Relaxed structures: amorphous Sn42Ga29In15Zn14 oxide

A learned potential made each cell by melting and quenching, and DFT then relaxed it at 0 K.

A cell of the glass, with its volume free (Ga11In5O61Sn16Zn5), relaxed in r2SCAN+rVV10:
98
Lattice="10.5864 0 0 0 10.5864 0 0 0 10.5864" pbc="T T T"
O 10.053 3.853 0.065
Zn 8.03 7.728 0.376
O 3.45 7.756 0.429
In 6.64 1.475 0.705
O 1.539 9.477 0.838
O 7.992 5.745 0.883
O 2.171 5.346 0.985
O 1.496 2.744 1.155
Sn 10.155 9.957 1.224
Ga 6.687 4.534 1.345
Sn 1.498 7.339 1.322
In 4.963 8.812 1.495
Sn 2.332 0.87 1.645
O 5.062 5.277 1.685
Ga 0.154 3.837 1.931
O 10.174 8 1.859
O 5.953 0.058 2.171
O 8.613 0.239 2.211
O 6.706 2.913 2.273
Sn 3.374 4.198 2.296
O 3.745 2.113 2.486
O 7.603 8.047 2.468
O 10.275 5.51 2.566
O 0.672 0.42 2.689
O 3.432 10.044 2.75
Ga 8.927 6.774 2.881
O 9.568 2.911 3.112
O 1.972 7.112 3.243
O 4.911 7.72 3.231
O 1.656 4.042 3.331
Ga 7.471 9.721 3.284
O 7.358 5.366 3.383
Ga 5.552 6.046 3.584
Sn 4.668 0.729 3.816
Sn 9.786 0.994 3.905
Sn 7.729 3.398 3.915
O 4.256 4.756 4.031
Zn 3.201 8.364 3.995
Sn 0.901 5.638 4.3
O 9.036 9.727 4.496
O 7.952 1.497 4.567
O 9.873 6.9 4.602
O 6.082 9.891 4.611
O 5.471 2.129 5.021
O 3.176 0.955 5.313
O 0.154 1.418 5.591
O 5.714 6.403 5.559
O 1.103 9.179 5.671
O 7.8 3.833 5.824
O 0.23 4.348 5.752
O 2.218 6.174 5.793
O 3.845 8.595 5.809
Zn 3.993 5.391 5.88
Sn 9.729 8.46 5.866
Sn 5.894 8.424 6.091
O 7.876 7.674 6.194
In 6.912 1.235 6.37
Ga 4.091 2.291 6.397
Zn 9.623 2.876 6.58
Sn 1.571 0.457 6.685
In 7.526 5.689 6.673
Sn 2.284 7.887 6.907
O 4.356 3.999 7.077
O 6.645 9.984 7.218
O 0.296 7.062 7.333
Ga 0.445 5.156 7.369
O 2.856 1.684 7.726
O 8.397 1.779 7.671
O 9.722 9.37 7.693
O 5.421 1.82 7.834
O 9.293 4.587 7.859
O 5.57 7.946 8.014
O 2.067 9.533 8.053
O 0.307 1.406 8.16
O 3.066 6.758 8.369
O 6.621 5.245 8.526
O 1.418 4.227 8.712
Sn 9.135 0.353 8.857
Sn 5.429 3.63 8.857
Ga 10.155 7.869 8.954
Ga 6.136 9.492 8.989
Ga 3.952 1.144 9.164
O 8.658 6.844 9.202
In 4.962 6.74 9.518
Sn 8.569 4.89 9.703
Ga 2.338 5.552 9.665
O 4.518 10.082 9.739
O 7.299 0.199 9.793
Sn 0.821 2.471 9.803
O 4.153 4.867 9.805
Zn 2.7 9.202 9.82
O 0.908 6.995 9.993
O 2.354 1.031 10.207
O 9.362 9.157 10.152
O 4.854 2.286 10.343
O 7.119 3.487 10.292
O 6.208 8.181 10.513
O 10.038 1.064 10.567

A cell of the glass, with its volume free (Ga10In6O60Sn15Zn6), relaxed in r2SCAN+rVV10:
97
Lattice="10.5598 0 0 0 10.5598 0 0 0 10.5598" pbc="T T T"
O 5.238 7.15 0.094
O 2.773 8.701 0.34
O 9.448 1.815 0.427
In 6.439 8.931 0.435
O 1.881 5.933 0.704
In 3.459 0.186 0.815
Ga 4.912 3.165 0.888
Sn 10.387 5.726 1.093
O 8.262 9.811 1.057
O 8.701 4.635 1.368
Ga 6.051 6.193 1.463
O 10.296 7.648 1.537
O 7.379 7.398 1.734
Zn 0.712 2.843 1.77
Zn 1.355 8.75 1.77
O 4.29 1.801 2.03
O 5.889 4.411 1.964
Sn 8.814 0.832 2.168
O 5.214 9.68 2.208
O 7.084 1.846 2.631
Sn 8.829 8.48 2.644
O 10.471 10.176 2.617
O 0.558 4.7 2.726
Zn 2.325 5.711 2.662
O 4.599 6.673 2.675
O 2.668 10.062 2.785
Ga 5.567 0.847 2.981
O 9.541 2.49 3.063
In 7.844 3.832 3.154
O 3.343 4.225 3.204
O 2.117 7.533 3.272
O 1.447 2.148 3.429
Sn 4.133 8.478 3.536
O 7.952 10.018 3.674
Ga 1.344 0.324 3.838
Sn 4.968 5.042 3.957
O 6.891 5.47 4.103
O 9.513 7.462 4.26
Zn 3.122 2.737 4.515
Sn 0.147 3.45 4.466
O 5.933 8.176 4.642
O 5.264 0.428 4.775
O 5.109 3.2 4.85
O 9.063 4.427 4.924
In 0.951 8.098 4.945
O 3.185 8.754 5.299
O 0.505 10.084 5.318
Sn 6.892 9.82 5.422
O 2.557 1.094 5.494
O 4.164 6.075 5.484
In 8.228 6.312 5.504
O 1.704 4.04 5.624
O 7.472 1.291 5.949
O 10.297 2.157 6.058
Ga 5.851 2.231 6.176
O 1.206 6.729 6.43
Sn 3.802 10.294 6.415
Zn 5.281 7.447 6.53
O 8.299 8.899 6.498
Sn 2.749 5.444 6.708
Ga 1.019 0.763 6.751
O 5.49 9.333 6.999
O 6.653 6.107 7.163
O 4.695 1.29 7.329
Ga 8.687 1.771 7.286
Zn 0.277 3.606 7.391
O 9.199 6.303 7.354
O 3.798 3.867 7.553
O 2.225 10.095 7.689
O 6.422 3.094 7.797
O 10.03 0.521 8.061
O 1.427 2.13 8.183
O 4.14 6.382 8.17
Sn 5.485 4.82 8.339
O 1.465 4.916 8.305
Sn 0.33 6.695 8.316
Sn 8.688 9.513 8.343
O 9.246 3.132 8.432
O 7.572 0.631 8.586
Ga 7.924 6.437 8.727
O 2.052 7.522 8.841
O 10.404 8.616 8.862
Sn 5.714 1.296 9.057
Sn 2.661 3.363 9.228
O 7.582 8.165 9.301
Ga 1.628 9.319 9.288
Ga 0.263 1.554 9.684
O 6.958 5.183 9.702
O 9.726 5.88 9.771
O 3.901 1.993 10.015
O 5.14 10.251 10.077
In 8.24 3.489 10.218
O 4.115 4.577 10.205
Sn 3.355 6.793 10.16
O 1.391 0.237 10.42
O 6.418 2.506 10.509
O 1.138 3.137 10.543

A cell of the glass, with its volume free (Ga12In6O64Sn16Zn5), relaxed in r2SCAN+rVV10:
103
Lattice="10.8593 0 0 0 10.8593 0 0 0 10.8593" pbc="T T T"
In 3.848 3.82 0.037
O 10.416 4.401 0.128
O 3.034 5.926 0.133
Sn 4.144 7.543 0.119
O 5.484 9.094 0.207
O 5.658 6.101 0.419
O 3.042 9.336 0.482
O 8.534 2.083 0.577
O 7.908 8.906 0.749
Sn 8.458 10.848 0.669
O 0.625 0.377 0.98
Ga 6.746 2.458 1.105
O 3.801 1.583 1.264
Sn 4.561 10.604 1.281
O 6.443 0.637 1.394
O 9.487 7.063 1.42
In 8.645 5.193 1.529
O 1.474 2.887 1.716
O 1.079 5.802 1.829
O 6.906 4.019 2.1
O 4.051 4.105 2.068
O 4.271 7.231 2.323
Sn 5.45 5.517 2.434
O 9.236 10.257 2.501
Zn 0.31 7.327 2.646
O 1.389 8.92 2.606
Ga 0.672 4.251 2.655
Sn 8.306 8.349 2.658
Sn 3.107 2.545 2.975
O 7.135 6.65 3.026
In 0.53 10.837 3.022
O 9.767 4.328 3.058
O 4.316 9.91 3.171
Sn 3.016 8.254 3.533
O 10.069 1.576 3.596
O 2.287 0.891 3.761
O 9.725 7.605 3.898
O 7.501 1.927 4.115
O 1.862 3.855 4.056
Ga 9.079 3.07 4.221
O 7.479 9.469 4.229
O 4.556 2.037 4.317
O 1.991 6.73 4.293
O 5.462 4.794 4.355
Sn 8.825 0.301 4.657
Ga 6.089 3.017 4.806
Sn 3.822 0.182 4.948
O 10.65 10.128 4.918
In 6.981 6.096 5.112
O 8.051 4.367 5.248
O 2.78 9.27 5.266
Sn 1.842 5.213 5.551
Ga 10.138 7.428 5.633
O 10.775 5.681 5.891
O 9.449 2.283 5.985
O 5.556 7.434 5.995
Sn 6.69 9.193 6.109
O 5.361 10.643 6.101
O 8.294 7.418 6.243
O 2.562 0.621 6.536
Sn 1.144 9.949 6.464
O 8.182 10.557 6.522
O 6.297 3.008 6.651
O 3.415 5.484 6.784
Zn 0.355 2.242 6.855
Ga 8.166 3.349 6.873
O 1.55 3.667 6.885
O 0.461 8.127 6.854
O 0.065 0.446 7.435
Ga 4.78 6.501 7.6
Zn 10.515 5.733 7.857
O 9.221 4.366 8.019
Ga 2.903 4.054 8.132
O 6.537 5.883 8.133
Ga 7.884 7.137 8.079
O 6.823 8.685 8.13
O 3.76 2.375 8.231
Ga 3.151 0.561 8.325
In 9.12 0.314 8.369
In 5.794 1.996 8.429
Zn 2.008 7.65 8.396
O 2.042 9.588 8.426
O 7.921 2.217 8.487
O 1.394 5.836 8.667
O 4.07 7.661 8.887
O 4.885 0.147 8.953
O 4.45 4.816 9.026
O 9.414 7.033 8.952
O 10.465 2.02 9.421
Ga 6.1 9.724 9.444
O 7.516 0.014 9.711
Sn 9.075 3.383 9.775
Ga 6.175 5.018 9.801
O 2.151 0.76 9.866
O 2.014 3.669 9.972
O 9.994 10.03 10.098
O 5.808 3.066 10.419
Sn 1.249 9.836 10.418
O 7.882 4.821 10.457
O 0.817 7.833 10.461
Zn 9.535 8.063 10.554
Sn 1.089 5.76 10.675
Sn 1.02 2.091 10.802

A cell of the glass, with its volume free (Ga11In5O61Sn16Zn5), relaxed in r2SCAN+rVV10:
98
Lattice="10.701 0 0 0 10.701 0 0 0 10.701" pbc="T T T"
O 8.611 2.275 0.003
Ga 5.994 0.476 0.057
Sn 2.702 10.147 0.057
O 7.266 4.808 0.228
O 9.08 7.765 0.485
O 3.816 8.46 0.559
O 3.048 3.374 0.902
O 1.008 9.301 0.861
O 4.59 5.854 1.129
O 1.935 6.4 1.116
O 9.538 0.26 1.234
O 0.023 3.024 1.235
Ga 6.394 6.302 1.18
Sn 8.102 9.361 1.344
Zn 4.903 3.077 1.528
O 6.483 8.114 1.802
O 3.497 10.605 1.872
O 6.38 10.668 1.881
In 8.88 2.266 2.148
Ga 1.655 3.005 2.075
Sn 4.817 9.102 2.257
O 6.773 2.793 2.471
Sn 3.146 5.955 2.734
O 7.519 5.984 2.699
In 0.168 10.269 2.749
O 1.38 1.384 2.898
O 9.072 8.859 3.085
O 4.342 2.099 3.167
O 2.321 4.187 3.37
O 3.828 7.75 3.386
Zn 6.136 1.178 3.542
O 4.878 4.924 3.518
O 8.959 3.647 3.715
Sn 3.012 0.626 3.754
Sn 7.015 4.314 3.796
O 9.487 0.848 3.864
Ga 8.119 7.194 4.08
O 1.757 9.733 4.08
O 4.746 10.189 4.064
O 1.886 6.552 4.427
Sn 3.958 3.514 4.643
Zn 8.523 10.032 4.75
Ga 2.56 8.243 4.837
O 7.061 8.561 4.801
O 9.798 6.939 5.049
O 7.041 0.567 5.213
In 9.756 2.383 5.248
O 7.457 5.68 5.198
O 2.962 1.877 5.328
O 5.892 3.204 5.253
Ga 0.547 5.628 5.302
O 0.501 3.83 5.606
Sn 5.663 9.65 5.821
O 3.826 8.632 6.189
O 3.297 4.423 6.333
O 0.497 1.214 6.438
O 8.17 3.05 6.408
Ga 6.566 1.902 6.597
O 1.23 8.553 6.605
O 9.358 9.618 6.579
O 5.049 0.67 6.687
In 1.835 2.784 6.868
Sn 7.451 4.89 6.993
Sn 9.95 7.634 6.989
O 0.391 5.987 7.158
O 5.727 5.932 7.373
O 6.55 9.082 7.572
Sn 0.471 10.287 7.553
Ga 4.423 4.57 7.799
O 8.286 6.756 7.82
Ga 2.779 8.368 7.812
O 6.026 3.554 7.957
Zn 4.024 0.702 8.218
O 7.204 1.35 8.346
O 3.37 2.51 8.294
Ga 6.006 7.508 8.325
In 8.177 10.209 8.409
Zn 10.696 4.741 8.528
O 2.322 10.122 8.505
O 8.568 4.383 8.672
O 4.217 7.613 8.716
O 10.211 8.634 8.784
O 10.003 0.55 8.867
O 0.828 3.133 9.045
O 3.387 4.897 9.309
O 1.87 7.508 9.322
Sn 7.213 3.068 9.586
Ga 2.606 3.115 9.854
Sn 8.408 6.158 9.887
O 4.451 10.699 9.925
O 6.642 7.11 10.021
O 10.357 5.852 10.077
O 7.354 10.004 10.288
Sn 10.524 1.723 10.366
Sn 3.408 6.652 10.355
O 1.773 1.23 10.529
O 5.711 2.296 10.643
Sn 0.341 7.678 10.587

A cell of the glass, with its volume free (Ga10In6O61Sn16Zn5), relaxed in r2SCAN+rVV10:
98
Lattice="10.7004 0 0 0 10.7004 0 0 0 10.7004" pbc="T T T"
Sn 7.995 0.696 0.401
Sn 7.624 7.856 0.412
O 4.132 9.712 0.628
Sn 4.869 0.913 0.822
O 0.682 5.848 0.797
Ga 10.546 7.537 0.818
Sn 5.513 5.158 1.288
In 2.001 9.531 1.259
O 1.393 0.804 1.363
O 9.768 3.773 1.373
O 3.808 6.299 1.43
O 7.676 9.584 1.397
O 1.706 3.294 1.746
O 8.878 6.875 1.672
O 9.274 0.918 1.88
O 6.47 1.621 1.859
O 0.055 9.006 1.862
Ga 0.515 4.738 2.245
O 3.822 1.166 2.481
O 7.106 4.447 2.45
O 6.19 6.95 2.473
O 4.556 3.895 2.604
Ga 9.252 2.587 2.653
O 2.959 8.706 2.904
In 9.229 9.681 3.007
Sn 1.89 1.774 3.114
Sn 4.408 7.487 3.222
Sn 8.039 6.107 3.339
Sn 6.161 2.86 3.499
O 1.712 5.313 3.581
O 9.876 5.148 3.65
Zn 3.95 10.377 3.698
O 0.005 2.22 3.826
Ga 3.371 4.536 4.004
O 8.121 2.59 4.109
O 8.345 8.006 4.119
O 2.072 0.125 4.207
O 2.763 2.863 4.567
O 0.119 8.993 4.604
O 5.018 9.018 4.556
O 5.573 1.157 4.672
O 4.263 6.096 4.662
O 8.676 10.624 4.862
Ga 0.453 5.236 5.069
O 5.268 3.741 5.161
O 7.394 5.657 5.172
Ga 7.02 0.408 5.535
Sn 9.627 1.842 5.529
Sn 9.434 8.234 5.775
Sn 1.366 9.907 5.863
In 4.092 2.175 6.023
O 1.9 5.011 6.183
Sn 5.657 5.494 6.2
O 10.122 6.368 6.229
O 10.158 3.68 6.29
O 2.625 8.278 6.315
O 3.214 0.223 6.51
Sn 4.416 9.155 6.509
O 0.276 0.814 6.603
O 7.928 1.688 6.608
Zn 8.63 4.917 6.625
O 6.313 10.048 6.901
O 5.511 7.472 6.98
Zn 2.726 6.497 7.265
O 0.046 8.973 7.348
O 8.368 7.775 7.403
O 6.938 4.604 7.501
O 4.176 5.031 7.5
O 2.731 2.543 7.779
In 1.09 3.937 7.767
O 5.238 2.143 7.85
Ga 6.827 8.509 7.874
Ga 3.047 0.65 8.446
In 10.206 7.047 8.448
In 7.16 1.638 8.484
O 4.073 9.76 8.484
Zn 10.459 10.674 8.488
O 1.299 6.003 8.642
Sn 4.23 3.574 8.898
O 9.154 5.189 9.059
O 8.72 0.206 9.25
Zn 7.118 4.949 9.322
O 1.446 0.497 9.363
O 3.866 7.013 9.363
O 0.259 2.992 9.476
O 6.397 8.595 9.643
Ga 4.509 8.636 9.864
O 2.681 4.197 10.043
O 6.229 0.603 10.115
O 3.629 1.732 10.134
O 8.055 2.661 10.133
O 9.38 7.992 10.097
Ga 9.49 3.824 10.246
O 5.556 3.934 10.337
Sn 2.417 6.215 10.465
O 1.532 8.059 10.576
Sn 1.681 2.235 10.661
O 6.691 6.174 10.69

A cell of the glass, with its volume free (Ga12In6O64Sn16Zn5), relaxed in r2SCAN+rVV10:
103
Lattice="10.7651 0 0 0 10.7651 0 0 0 10.7651" pbc="T T T"
O 5.925 5.194 0.348
Ga 10.262 8.372 0.52
In 2.877 8.36 0.656
Zn 10.458 5.271 0.868
O 6.03 7.965 0.878
O 6.933 2.278 1.017
O 3.613 6.352 1.125
Ga 7.072 9.495 1.085
O 10.724 10.105 1.142
O 8.858 4.287 1.307
Zn 2.796 0.97 1.534
O 1.281 4.057 1.539
Ga 3.149 4.439 1.63
O 3.671 10.01 1.724
O 10.128 1.937 1.753
O 10.009 6.966 1.774
O 3.675 2.645 1.952
Sn 5.471 6.392 2.049
Ga 8.488 2.798 2.264
O 1.513 8.259 2.406
O 8.356 8.959 2.364
In 5.471 1.905 2.546
O 6.311 10.549 2.559
O 7.222 5.952 2.752
Ga 8.568 7.079 3.106
Sn 0.446 9.837 3.139
O 1.523 0.837 3.189
Sn 0.751 2.888 3.156
O 4.353 4.965 3.152
O 7.006 2.908 3.481
Zn 0.847 6.688 3.531
Sn 4.549 9.647 3.502
O 4.747 7.604 3.552
O 9.619 0.046 4.036
O 9.646 3.047 4.027
O 1.156 4.746 4.009
O 4.313 0.924 4.064
Sn 7.696 9.926 4.065
O 9.66 6.119 4.415
O 2.873 9.565 4.575
O 8.008 8.092 4.725
O 0.274 8.414 4.698
Sn 4.219 6.064 4.905
O 1.588 2.525 5.114
O 5.838 9.688 5.055
Sn 2.6 0.789 5.197
O 7.506 0.813 5.214
Ga 9.195 1.59 5.167
Ga 6.597 3.463 5.163
O 2.29 6.651 5.245
O 6.09 5.212 5.401
Ga 9.277 4.684 5.459
Ga 1.89 8.512 5.751
O 3.615 4.284 5.906
Sn 1.623 4.513 5.986
O 8.177 3.333 6.123
In 9.497 7.747 6.077
O 5.495 2.433 6.203
O 1.222 10.384 6.151
Sn 5.85 0.42 6.462
O 4.844 7.174 6.538
O 10.06 1.477 6.763
O 10.539 4.39 6.788
O 3.793 0.566 6.867
O 8.347 6.021 6.899
Sn 6.397 6.081 7.221
O 9.206 9.511 7.234
Ga 10.686 10.619 7.392
O 2.512 8.36 7.494
Sn 4.246 3.174 7.581
O 0.009 7.125 7.575
O 5.97 9.614 7.72
O 7.189 1.069 7.926
O 2.137 5.098 7.929
O 2.381 2.538 8.038
In 8.954 2.516 8.128
Sn 4.46 8.419 8.234
O 5.232 4.765 8.302
Zn 9.737 5.656 8.406
Sn 1.601 6.938 8.721
O 6.149 7.265 8.817
In 7.876 9.88 8.781
O 0.702 0.031 9.023
In 2.821 0.583 8.962
O 4.736 1.903 9.152
O 7.445 3.351 9.293
O 3.546 6.985 9.421
O 10.54 2.854 9.549
Sn 1.572 3.709 9.529
O 3.653 9.603 9.691
O 8.838 0.873 9.779
Sn 6.602 1.597 9.881
O 0.553 5.453 9.884
Ga 4.506 5.494 9.935
O 8.533 5.827 9.874
Zn 7.328 7.207 10.341
O 1.072 8.068 10.317
O 3.291 4.18 10.433
O 8.611 8.722 10.431
O 6.486 10.44 10.391
Sn 10.631 1.052 10.677
O 1.867 1.594 10.724
Ga 7.623 4.47 10.747
